Relaxed surfaces of MgAlNO (R3m)

Miller indices refer to the conventional cell with roughly a = 3.1 Å, c = 15.4 Å. A slab's termination, or an adsorbate's site, needn't be the most stable one. Unless it was free, the lattice is the bulk crystal's, which may come from another functional.

A (11-20) slab (7 Al, 7 Mg, 7 N and 7 O atoms), relaxed in r2SCAN+rVV10:
28
Lattice="5.4369 0 0 1.8123 5.1787 0 0 0 23.737" pbc="T T F"
Mg 0.052 0.035 7.138
O 3.562 4.369 7.135
N 5.408 1.982 7.225
Al 3.807 2.692 7.451
Mg 2.71 0.034 8.644
Al 6.328 2.587 8.707
O 6.326 4.42 8.668
N 2.695 2.058 8.762
Mg 5.413 0.03 10.264
N 5.425 2.087 10.311
Al 3.62 2.621 10.331
O 3.619 4.453 10.27
Mg 2.697 0.035 11.868
N 2.698 2.087 11.868
Al 6.327 2.628 11.868
O 6.335 4.462 11.868
N 5.425 2.087 13.426
Al 3.62 2.621 13.406
Mg 5.413 0.03 13.473
O 3.619 4.453 13.467
N 2.695 2.058 14.975
Al 6.328 2.587 15.03
Mg 2.71 0.034 15.093
O 6.326 4.42 15.069
Al 3.807 2.692 16.286
N 5.408 1.982 16.512
Mg 0.052 0.035 16.599
O 3.562 4.369 16.602

A (01-18) slab (7 Al, 7 Mg, 7 N and 7 O atoms), relaxed in r2SCAN+rVV10 with the first 12 atoms held:
28
Lattice="3.139 0 0 0 8.909 0 0 0 23.9815" pbc="T T F"
O 0 1.166 10.32
Mg 1.569 2.346 10.414
Al 1.569 6.799 10.411
N 0 5.749 10.501
O 1.569 7.863 11.901
Mg 0 0.134 11.994
Al 0 4.587 11.991
N 1.569 3.537 12.081
O 0 5.651 13.481
Al 1.569 2.375 13.571
Mg 1.569 6.831 13.574
N 0 1.325 13.661
O 0 5.771 7.171
Mg 1.569 6.773 7.274
N 0 1.215 7.358
Al 1.569 2.041 7.503
O 1.569 3.376 8.665
Mg 0 4.633 8.715
Al 0 0.049 8.857
N 1.569 7.977 8.936
O 1.569 3.43 15.073
Al 0 0.187 15.208
Mg 0 4.6 15.168
N 1.569 8.066 15.245
Al 1.569 6.698 16.514
Mg 1.569 2.284 16.644
O 0 1.283 16.65
N 0 5.858 16.721

A (01-15) slab (7 Al, 7 Mg, 7 N and 7 O atoms), relaxed in r2SCAN+rVV10 with the first 10 atoms held:
28
Lattice="3.139 0 0 1.5695 6.8809 0 0 0 27.8013" pbc="T T F"
N 1.569 1.279 11.58
Mg 1.569 4.828 12.278
O 3.139 3.657 12.457
Al 1.569 0.489 13.298
N 1.569 6.37 13.626
Mg 3.139 3.038 14.323
O 1.569 1.867 14.503
Al 1.569 5.58 15.344
N 3.139 4.58 15.672
Mg 1.569 1.248 16.369
Al 3.139 5.687 7.38
N 1.569 4.838 7.533
Mg 3.139 1.58 8.123
O 1.569 0.393 8.26
Al 1.569 4.028 9.23
N 3.139 3.038 9.531
Mg 3.139 6.637 10.247
O 1.569 5.447 10.39
Al 3.139 2.271 11.284
O 3.139 0.074 16.505
Al 3.139 3.781 17.39
N 1.569 2.811 17.68
Mg 1.569 6.331 18.406
O 3.139 5.167 18.594
N 3.139 1.061 19.545
Al 1.569 2.01 19.477
Mg 3.139 4.355 20.368
O 1.569 3.414 20.617
